Relaxed structures from a DFT study of an adlayer of atomic P on Co(0001)

They can include metastable forms and reference structures, such as a clean host or a free molecule. Learned potentials proposed many of the starting structures, and made any amorphous part.

A slab (Co64P12, net moment 93 μB), relaxed in rev-vdW-DF2 with the first 32 atoms held:
76
Lattice="9.913 0 0 -4.9565 8.5849 0 0 0 22.5" pbc="T T F"
Co 0 1.431 6
Co 2.478 1.431 6
Co 4.957 1.431 6
Co 7.435 1.431 6
Co -1.239 3.577 6
Co 1.239 3.577 6
Co 3.717 3.577 6
Co 6.196 3.577 6
Co -2.478 5.723 6
Co 0 5.723 6
Co 2.478 5.723 6
Co 4.957 5.723 6
Co -3.717 7.87 6
Co -1.239 7.87 6
Co 1.239 7.87 6
Co 3.717 7.87 6
Co 1.239 0.715 8.001
Co 3.717 0.715 8.001
Co 6.196 0.715 8.001
Co 8.674 0.715 8.001
Co 0 2.862 8.001
Co 2.478 2.862 8.001
Co 4.957 2.862 8.001
Co 7.435 2.862 8.001
Co -1.239 5.008 8.001
Co 1.239 5.008 8.001
Co 3.717 5.008 8.001
Co 6.196 5.008 8.001
Co -2.478 7.154 8.001
Co 0 7.154 8.001
Co 2.478 7.154 8.001
Co 4.957 7.154 8.001
Co -0.001 1.432 9.984
Co 2.478 1.44 10.01
Co 4.974 1.442 10.036
Co 7.422 1.42 10.012
Co -1.238 3.572 9.98
Co 3.722 3.573 10.031
Co 6.178 3.564 9.987
Co -2.476 5.74 9.999
Co 0.013 5.71 10.021
Co 2.466 5.723 10.044
Co 4.941 5.711 9.968
Co -3.695 7.864 9.993
Co -1.253 7.865 10.004
Co 1.254 7.885 10.019
Co 3.7 7.864 9.984
Co 1.235 3.591 10.055
Co 3.712 0.712 11.949
Co 7.449 2.882 11.94
Co 6.189 5.015 11.902
Co 4.969 7.143 11.883
Co -0.005 7.157 11.918
Co 1.245 0.713 11.955
Co 8.709 0.713 11.955
Co -0.023 2.846 12.01
Co 2.447 2.855 12.02
Co -1.243 5.004 11.953
Co 3.726 5.026 12.014
Co 2.487 7.157 12.124
Co 6.215 0.733 12.18
Co 4.954 2.882 12.198
Co 1.206 4.994 12.179
Co -2.501 7.138 12.258
P 7.701 1.581 13.704
P 1.245 2.115 13.749
P 6.391 3.765 13.704
P 5.922 6.28 13.703
P 3.973 7.874 13.702
P 2.555 0.171 13.799
P 3.553 3.582 13.804
P -0.159 4.235 13.798
P -1.024 6.41 13.761
P 1.029 7.758 13.812
P 4.772 1.306 13.851
P 2.515 5.724 13.878

A slab (Co64P12, net moment 93.6 μB), relaxed in rev-vdW-DF2 with the first 32 atoms held:
76
Lattice="9.913 0 0 -4.9565 8.5849 0 0 0 22.5" pbc="T T F"
Co 0 1.431 6
Co 2.478 1.431 6
Co 4.957 1.431 6
Co 7.435 1.431 6
Co -1.239 3.577 6
Co 1.239 3.577 6
Co 3.717 3.577 6
Co 6.196 3.577 6
Co -2.478 5.723 6
Co 0 5.723 6
Co 2.478 5.723 6
Co 4.957 5.723 6
Co -3.717 7.87 6
Co -1.239 7.87 6
Co 1.239 7.87 6
Co 3.717 7.87 6
Co 1.239 0.715 8.001
Co 3.717 0.715 8.001
Co 6.196 0.715 8.001
Co 8.674 0.715 8.001
Co 0 2.862 8.001
Co 2.478 2.862 8.001
Co 4.957 2.862 8.001
Co 7.435 2.862 8.001
Co -1.239 5.008 8.001
Co 1.239 5.008 8.001
Co 3.717 5.008 8.001
Co 6.196 5.008 8.001
Co -2.478 7.154 8.001
Co 0 7.154 8.001
Co 2.478 7.154 8.001
Co 4.957 7.154 8.001
Co -0.012 1.417 9.993
Co 2.465 1.438 9.996
Co 4.982 1.429 10.002
Co 7.419 1.41 10.024
Co -1.233 3.598 10.007
Co 1.241 3.572 9.986
Co 3.711 3.583 10.013
Co 6.193 3.586 9.991
Co -0.018 5.715 10.005
Co 2.491 5.744 9.997
Co 4.96 5.71 9.993
Co -3.697 7.875 10.004
Co -1.251 7.859 9.996
Co 1.247 7.887 10.048
Co 3.692 7.878 10.004
Co -2.454 5.726 10.074
Co 3.69 0.73 11.903
Co 0.022 2.854 11.947
Co 7.432 2.87 11.898
Co 1.247 4.988 11.908
Co -0.024 7.142 11.93
Co 4.957 7.155 11.87
Co 1.253 0.742 12.025
Co 2.472 2.865 11.955
Co 4.928 2.895 11.985
Co 3.721 4.981 12.036
Co 6.196 5.007 12.038
Co 8.672 0.722 12.077
Co 2.47 7.129 12.145
Co -2.486 7.186 12.175
Co 6.141 0.738 12.268
Co -1.19 4.975 12.334
P 4.631 1.577 13.74
P 0.355 4.104 13.748
P 5.939 6.508 13.747
P 3.925 7.788 13.745
P 2.555 0.25 13.774
P 0.073 1.525 13.783
P 7.507 1.666 13.795
P 7.319 4.017 13.803
P 4.91 4.238 13.82
P 2.4 5.508 13.763
P 1.061 7.697 13.825
P -1.071 6.627 13.852

A slab (Co64P14, net moment 95 μB), relaxed in rev-vdW-DF2 with the first 32 atoms held:
78
Lattice="9.913 0 0 -4.9565 8.5849 0 0 0 22.5" pbc="T T F"
Co 0 1.431 6
Co 2.478 1.431 6
Co 4.957 1.431 6
Co 7.435 1.431 6
Co -1.239 3.577 6
Co 1.239 3.577 6
Co 3.717 3.577 6
Co 6.196 3.577 6
Co -2.478 5.723 6
Co 0 5.723 6
Co 2.478 5.723 6
Co 4.957 5.723 6
Co -3.717 7.87 6
Co -1.239 7.87 6
Co 1.239 7.87 6
Co 3.717 7.87 6
Co 1.239 0.715 8.001
Co 3.717 0.715 8.001
Co 6.196 0.715 8.001
Co 8.674 0.715 8.001
Co 0 2.862 8.001
Co 2.478 2.862 8.001
Co 4.957 2.862 8.001
Co 7.435 2.862 8.001
Co -1.239 5.008 8.001
Co 1.239 5.008 8.001
Co 3.717 5.008 8.001
Co 6.196 5.008 8.001
Co -2.478 7.154 8.001
Co 0 7.154 8.001
Co 2.478 7.154 8.001
Co 4.957 7.154 8.001
Co 2.461 1.442 9.987
Co 4.976 1.442 9.986
Co -1.237 3.578 10.021
Co 1.237 3.561 9.996
Co 6.198 3.563 9.995
Co -2.463 5.718 10.004
Co -0.016 5.715 10.002
Co 2.501 5.722 9.998
Co 4.936 5.722 10
Co -3.704 7.868 9.989
Co -1.24 7.854 9.977
Co 1.226 7.868 9.989
Co 3.716 7.896 10.028
Co -0.016 1.417 10.056
Co 7.448 1.416 10.057
Co 3.718 3.592 10.075
Co 3.718 0.725 11.865
Co 1.256 5.011 11.887
Co 6.182 5.011 11.892
Co 2.455 7.157 11.949
Co 4.974 7.156 11.944
Co 1.252 0.701 12.005
Co 6.179 0.699 12.017
Co 2.477 2.844 12.036
Co 4.962 2.844 12.035
Co 0.006 2.86 12.007
Co 7.43 2.862 11.998
Co -2.471 7.138 12.029
Co -0.012 7.135 12.014
Co -1.239 4.997 12.13
Co 8.672 0.727 12.232
Co 3.72 5.025 12.165
P 3.719 1.964 13.684
P 3.716 7.193 13.697
P -1.242 8.123 13.728
P 6.969 1.648 13.844
P -1.242 3.529 13.824
P 2.078 4.147 13.792
P 5.353 4.146 13.792
P -2.724 5.539 13.843
P 0.25 5.532 13.832
P -3.705 7.767 13.778
P 1.198 7.755 13.777
P 0.483 1.64 13.861
P 8.679 0.54 14.885
P 3.715 5.278 14.89

A slab (Co64P14, net moment 94.9 μB), relaxed in rev-vdW-DF2 with the first 32 atoms held:
78
Lattice="9.913 0 0 -4.9565 8.5849 0 0 0 22.5" pbc="T T F"
Co 0 1.431 6
Co 2.478 1.431 6
Co 4.957 1.431 6
Co 7.435 1.431 6
Co -1.239 3.577 6
Co 1.239 3.577 6
Co 3.717 3.577 6
Co 6.196 3.577 6
Co -2.478 5.723 6
Co 0 5.723 6
Co 2.478 5.723 6
Co 4.957 5.723 6
Co -3.717 7.87 6
Co -1.239 7.87 6
Co 1.239 7.87 6
Co 3.717 7.87 6
Co 1.239 0.715 8.001
Co 3.717 0.715 8.001
Co 6.196 0.715 8.001
Co 8.674 0.715 8.001
Co 0 2.862 8.001
Co 2.478 2.862 8.001
Co 4.957 2.862 8.001
Co 7.435 2.862 8.001
Co -1.239 5.008 8.001
Co 1.239 5.008 8.001
Co 3.717 5.008 8.001
Co 6.196 5.008 8.001
Co -2.478 7.154 8.001
Co 0 7.154 8.001
Co 2.478 7.154 8.001
Co 4.957 7.154 8.001
Co -0.017 1.429 10.005
Co 4.969 1.445 9.997
Co 7.443 1.427 10.037
Co 2.475 1.455 9.993
Co -1.242 3.588 10.006
Co 1.257 3.557 10.012
Co 6.189 3.559 9.997
Co -2.46 5.73 10.003
Co -0.004 5.726 10.016
Co 2.505 5.717 10.011
Co 4.934 5.715 9.993
Co -1.235 7.849 10.004
Co -3.704 7.862 9.977
Co 1.227 7.867 10.006
Co 3.711 7.886 10.004
Co 3.707 3.583 10.129
Co 1.237 0.708 11.911
Co 3.706 0.703 11.877
Co 1.251 5.001 11.909
Co 6.199 5.023 11.876
Co 4.962 7.16 11.91
Co 6.183 0.714 12.004
Co 0.003 2.865 11.957
Co 7.43 2.875 12.005
Co 2.477 7.15 11.954
Co 8.674 0.716 12.112
Co 4.966 2.856 12.069
Co -1.229 5.009 12.106
Co 0.005 7.145 12.115
Co -2.498 7.164 12.083
Co 2.478 2.805 12.191
Co 3.766 5.037 12.191
P 7.318 1.5 13.749
P 0.416 1.641 13.762
P 4.04 1.787 13.792
P -1.192 3.548 13.809
P 5.426 4.191 13.792
P 2.235 4.431 13.776
P -2.681 5.625 13.808
P 3.743 7.395 13.76
P 1.299 7.848 13.808
P -3.833 7.937 13.794
P -1.262 8.091 13.808
P 0.223 5.592 13.866
P 2.188 2.53 14.908
P 3.857 5.421 14.911

A slab (Co64P14, net moment 94.9 μB), relaxed in rev-vdW-DF2 with the first 32 atoms held:
78
Lattice="9.913 0 0 -4.9565 8.5849 0 0 0 22.5" pbc="T T F"
Co 0 1.431 6
Co 2.478 1.431 6
Co 4.957 1.431 6
Co 7.435 1.431 6
Co -1.239 3.577 6
Co 1.239 3.577 6
Co 3.717 3.577 6
Co 6.196 3.577 6
Co -2.478 5.723 6
Co 0 5.723 6
Co 2.478 5.723 6
Co 4.957 5.723 6
Co -3.717 7.87 6
Co -1.239 7.87 6
Co 1.239 7.87 6
Co 3.717 7.87 6
Co 1.239 0.715 8.001
Co 3.717 0.715 8.001
Co 6.196 0.715 8.001
Co 8.674 0.715 8.001
Co 0 2.862 8.001
Co 2.478 2.862 8.001
Co 4.957 2.862 8.001
Co 7.435 2.862 8.001
Co -1.239 5.008 8.001
Co 1.239 5.008 8.001
Co 3.717 5.008 8.001
Co 6.196 5.008 8.001
Co -2.478 7.154 8.001
Co 0 7.154 8.001
Co 2.478 7.154 8.001
Co 4.957 7.154 8.001
Co 0.011 1.421 9.989
Co 2.453 1.447 10.012
Co 4.971 1.439 9.972
Co 7.434 1.439 10.037
Co -1.252 3.591 10.037
Co 1.251 3.576 10.008
Co 6.214 3.568 10
Co -2.465 5.734 10.012
Co -0.011 5.724 10.02
Co 2.496 5.728 10.037
Co 4.946 5.699 9.984
Co -3.708 7.883 9.991
Co -1.235 7.853 9.982
Co 1.232 7.869 10.019
Co 3.703 7.868 9.995
Co 3.7 3.58 10.053
Co 3.719 0.716 11.854
Co 8.702 0.707 11.928
Co 0.013 2.834 11.929
Co 1.239 5.018 11.944
Co 6.198 5.029 11.927
Co 4.952 7.129 11.879
Co 6.162 0.732 12.02
Co 4.971 2.858 11.966
Co -2.484 7.203 12.039
Co 2.468 7.174 12.028
Co 1.187 0.708 12.086
Co 7.431 2.842 12.114
Co -1.262 5.038 12.15
Co 3.711 5.033 12.103
Co 0.007 7.142 12.072
Co 2.484 2.806 12.193
P 3.945 1.931 13.689
P 5.567 3.984 13.724
P 7.527 1.154 13.751
P -0.967 3.573 13.759
P 2.147 4.244 13.803
P -2.741 5.856 13.795
P 3.797 6.937 13.785
P -4.008 7.835 13.814
P -1.165 8.148 13.762
P 1.026 2.137 13.868
P 0.186 5.583 13.896
P 1.192 7.91 13.9
P 7.167 2.961 15.031
P 3.934 5.001 14.97

A slab (Co64P16, net moment 94.5 μB), relaxed in rev-vdW-DF2 with the first 32 atoms held:
80
Lattice="9.913 0 0 -4.9565 8.5849 0 0 0 22.5" pbc="T T F"
Co 0 1.431 6
Co 2.478 1.431 6
Co 4.957 1.431 6
Co 7.435 1.431 6
Co -1.239 3.577 6
Co 1.239 3.577 6
Co 3.717 3.577 6
Co 6.196 3.577 6
Co -2.478 5.723 6
Co 0 5.723 6
Co 2.478 5.723 6
Co 4.957 5.723 6
Co -3.717 7.87 6
Co -1.239 7.87 6
Co 1.239 7.87 6
Co 3.717 7.87 6
Co 1.239 0.715 8.001
Co 3.717 0.715 8.001
Co 6.196 0.715 8.001
Co 8.674 0.715 8.001
Co 0 2.862 8.001
Co 2.478 2.862 8.001
Co 4.957 2.862 8.001
Co 7.435 2.862 8.001
Co -1.239 5.008 8.001
Co 1.239 5.008 8.001
Co 3.717 5.008 8.001
Co 6.196 5.008 8.001
Co -2.478 7.154 8.001
Co 0 7.154 8.001
Co 2.478 7.154 8.001
Co 4.957 7.154 8.001
Co 0.01 1.425 9.989
Co 2.482 1.418 10.009
Co 4.95 1.424 9.993
Co 7.438 1.428 10.003
Co -1.236 3.576 10.003
Co 1.234 3.589 10.002
Co 3.728 3.59 10.003
Co 6.197 3.576 10.002
Co -2.476 5.732 9.993
Co 0.011 5.708 10.002
Co 4.95 5.708 10.003
Co -3.705 7.872 10.009
Co -1.248 7.875 10.012
Co 1.258 7.868 10.002
Co 3.704 7.868 10.002
Co 2.481 5.721 10.106
Co 2.481 2.857 11.915
Co 7.437 2.86 11.927
Co -0.004 7.157 11.914
Co 4.962 7.155 11.915
Co 6.191 0.718 11.983
Co 8.683 0.717 11.985
Co 0.003 2.853 11.985
Co 4.957 2.856 11.99
Co -1.244 5.011 11.983
Co 6.201 5.011 11.99
Co 1.246 0.712 12.065
Co 3.713 0.716 12.088
Co 1.242 5.006 12.098
Co 3.72 5.006 12.113
Co -2.481 7.157 12.088
Co 2.481 7.152 12.098
P 7.437 0.921 13.741
P -0.796 3.831 13.74
P 5.753 3.833 13.743
P 0.04 1.408 13.796
P 4.938 1.421 13.795
P 2.475 3.968 13.781
P -2.478 5.745 13.795
P 0.952 6.606 13.778
P 3.997 6.605 13.781
P -1.054 7.762 13.849
P 2.477 1.665 13.864
P -3.921 7.754 13.863
P 7.445 2.856 14.974
P 4.169 4.748 15.103
P 0.789 4.766 15.102
P 2.463 7.667 15.104

A slab (Co64P16, net moment 88.5 μB), relaxed in rev-vdW-DF2 with the first 32 atoms held:
80
Lattice="9.913 0 0 -4.9565 8.5849 0 0 0 22.5" pbc="T T F"
Co 0 1.431 6
Co 2.478 1.431 6
Co 4.957 1.431 6
Co 7.435 1.431 6
Co -1.239 3.577 6
Co 1.239 3.577 6
Co 3.717 3.577 6
Co 6.196 3.577 6
Co -2.478 5.723 6
Co 0 5.723 6
Co 2.478 5.723 6
Co 4.957 5.723 6
Co -3.717 7.87 6
Co -1.239 7.87 6
Co 1.239 7.87 6
Co 3.717 7.87 6
Co 1.239 0.715 8.001
Co 3.717 0.715 8.001
Co 6.196 0.715 8.001
Co 8.674 0.715 8.001
Co 0 2.862 8.001
Co 2.478 2.862 8.001
Co 4.957 2.862 8.001
Co 7.435 2.862 8.001
Co -1.239 5.008 8.001
Co 1.239 5.008 8.001
Co 3.717 5.008 8.001
Co 6.196 5.008 8.001
Co -2.478 7.154 8.001
Co 0 7.154 8.001
Co 2.478 7.154 8.001
Co 4.957 7.154 8.001
Co 0.003 1.429 10.004
Co 2.482 1.429 10.004
Co 4.96 1.429 10.004
Co 7.438 1.429 10.004
Co -1.236 3.575 10.004
Co 1.242 3.575 10.004
Co 3.72 3.575 10.004
Co 6.199 3.575 10.004
Co -2.475 5.721 10.004
Co 0.003 5.721 10.004
Co 2.482 5.722 10.004
Co 4.96 5.721 10.004
Co -3.714 7.868 10.004
Co -1.236 7.868 10.004
Co 1.242 7.868 10.004
Co 3.72 7.868 10.004
Co 1.248 0.71 12.029
Co 3.727 0.711 12.029
Co 6.205 0.71 12.029
Co 8.683 0.711 12.029
Co 0.008 2.857 12.029
Co 2.486 2.857 12.029
Co 4.964 2.857 12.029
Co 7.442 2.857 12.029
Co -1.23 5.003 12.029
Co 1.248 5.003 12.029
Co 3.726 5.003 12.029
Co 6.205 5.003 12.029
Co -2.47 7.15 12.029
Co 0.008 7.149 12.029
Co 2.486 7.149 12.029
Co 4.964 7.149 12.029
P 0.017 1.426 13.794
P 2.492 1.423 13.794
P 4.973 1.426 13.794
P 7.448 1.423 13.794
P -1.232 3.568 13.794
P 1.248 3.573 13.794
P 3.724 3.567 13.794
P 6.204 3.573 13.794
P -2.462 5.718 13.794
P 0.013 5.715 13.794
P 2.495 5.718 13.794
P 4.97 5.715 13.794
P -3.711 7.86 13.794
P -1.23 7.866 13.794
P 1.246 7.86 13.794
P 3.726 7.866 13.794

A slab (Co64P16, net moment 94.5 μB), relaxed in rev-vdW-DF2 with the first 32 atoms held:
80
Lattice="9.913 0 0 -4.9565 8.5849 0 0 0 22.5" pbc="T T F"
Co 0 1.431 6
Co 2.478 1.431 6
Co 4.957 1.431 6
Co 7.435 1.431 6
Co -1.239 3.577 6
Co 1.239 3.577 6
Co 3.717 3.577 6
Co 6.196 3.577 6
Co -2.478 5.723 6
Co 0 5.723 6
Co 2.478 5.723 6
Co 4.957 5.723 6
Co -3.717 7.87 6
Co -1.239 7.87 6
Co 1.239 7.87 6
Co 3.717 7.87 6
Co 1.239 0.715 8.001
Co 3.717 0.715 8.001
Co 6.196 0.715 8.001
Co 8.674 0.715 8.001
Co 0 2.862 8.001
Co 2.478 2.862 8.001
Co 4.957 2.862 8.001
Co 7.435 2.862 8.001
Co -1.239 5.008 8.001
Co 1.239 5.008 8.001
Co 3.717 5.008 8.001
Co 6.196 5.008 8.001
Co -2.478 7.154 8.001
Co 0 7.154 8.001
Co 2.478 7.154 8.001
Co 4.957 7.154 8.001
Co 0.01 1.425 9.989
Co 2.483 1.418 10.009
Co 4.95 1.425 9.993
Co 7.438 1.429 10.003
Co -1.236 3.576 10.002
Co 1.234 3.59 10.002
Co 3.728 3.59 10.004
Co 6.197 3.576 10.003
Co -2.476 5.732 9.993
Co 0.011 5.708 10.002
Co 4.951 5.708 10.003
Co -3.705 7.872 10.009
Co -1.248 7.875 10.013
Co 1.258 7.868 10.002
Co 3.704 7.868 10.002
Co 2.482 5.722 10.105
Co 2.48 2.857 11.915
Co 7.437 2.86 11.928
Co -0.004 7.157 11.914
Co 4.961 7.154 11.914
Co 6.19 0.717 11.983
Co 8.682 0.717 11.985
Co 0.003 2.853 11.984
Co 4.956 2.856 11.991
Co -1.244 5.012 11.982
Co 6.201 5.011 11.99
Co 1.245 0.711 12.062
Co 3.712 0.717 12.09
Co 1.242 5.006 12.097
Co 3.72 5.006 12.113
Co -2.482 7.158 12.088
Co 2.481 7.153 12.098
P 7.437 0.92 13.741
P -0.795 3.83 13.74
P 5.753 3.833 13.742
P 0.042 1.409 13.796
P 4.94 1.419 13.796
P 2.476 3.968 13.779
P -2.478 5.745 13.796
P 0.952 6.606 13.777
P 3.997 6.604 13.78
P 2.474 1.665 13.864
P -3.922 7.755 13.863
P -1.054 7.761 13.851
P 7.445 2.856 14.974
P 4.169 4.747 15.103
P 0.791 4.766 15.103
P 2.464 7.666 15.103

A slab (Co64P16, net moment 88 μB), relaxed in rev-vdW-DF2 with the first 32 atoms held:
80
Lattice="9.913 0 0 -4.9565 8.5849 0 0 0 22.5" pbc="T T F"
Co 0 1.431 6
Co 2.478 1.431 6
Co 4.957 1.431 6
Co 7.435 1.431 6
Co -1.239 3.577 6
Co 1.239 3.577 6
Co 3.717 3.577 6
Co 6.196 3.577 6
Co -2.478 5.723 6
Co 0 5.723 6
Co 2.478 5.723 6
Co 4.957 5.723 6
Co -3.717 7.87 6
Co -1.239 7.87 6
Co 1.239 7.87 6
Co 3.717 7.87 6
Co 1.239 0.715 8.001
Co 3.717 0.715 8.001
Co 6.196 0.715 8.001
Co 8.674 0.715 8.001
Co 0 2.862 8.001
Co 2.478 2.862 8.001
Co 4.957 2.862 8.001
Co 7.435 2.862 8.001
Co -1.239 5.008 8.001
Co 1.239 5.008 8.001
Co 3.717 5.008 8.001
Co 6.196 5.008 8.001
Co -2.478 7.154 8.001
Co 0 7.154 8.001
Co 2.478 7.154 8.001
Co 4.957 7.154 8.001
Co 0.002 1.43 10.003
Co 2.48 1.429 10.003
Co 4.959 1.43 10.003
Co 7.437 1.429 10.003
Co -1.237 3.576 10.003
Co 1.242 3.576 10.003
Co 3.72 3.576 10.003
Co 6.199 3.576 10.003
Co -2.476 5.723 10.003
Co 0.002 5.721 10.003
Co 2.481 5.723 10.003
Co 4.959 5.721 10.003
Co -3.715 7.868 10.003
Co -1.236 7.868 10.003
Co 1.241 7.868 10.003
Co 3.72 7.868 10.003
Co 1.246 0.71 12.033
Co 3.727 0.711 12.033
Co 6.202 0.71 12.033
Co 8.683 0.711 12.033
Co 0.009 2.859 12.033
Co 2.487 2.855 12.033
Co 4.966 2.859 12.032
Co 7.444 2.855 12.033
Co -1.232 5.003 12.033
Co 1.248 5.003 12.033
Co 3.724 5.003 12.033
Co 6.205 5.003 12.033
Co 0.009 7.147 12.032
Co 4.966 7.147 12.033
Co -2.469 7.151 12.033
Co 2.488 7.151 12.033
P 2.48 0.011 13.805
P 7.437 0.011 13.805
P -1.224 2.147 13.805
P 1.239 2.141 13.805
P 3.732 2.147 13.805
P 6.195 2.141 13.805
P 0.002 4.303 13.805
P 2.477 4.277 13.805
P 4.959 4.303 13.805
P 7.434 4.277 13.805
P -3.702 6.439 13.805
P -1.239 6.433 13.805
P 1.254 6.44 13.805
P 3.717 6.433 13.805
P -0.001 8.569 13.805
P 4.955 8.57 13.805
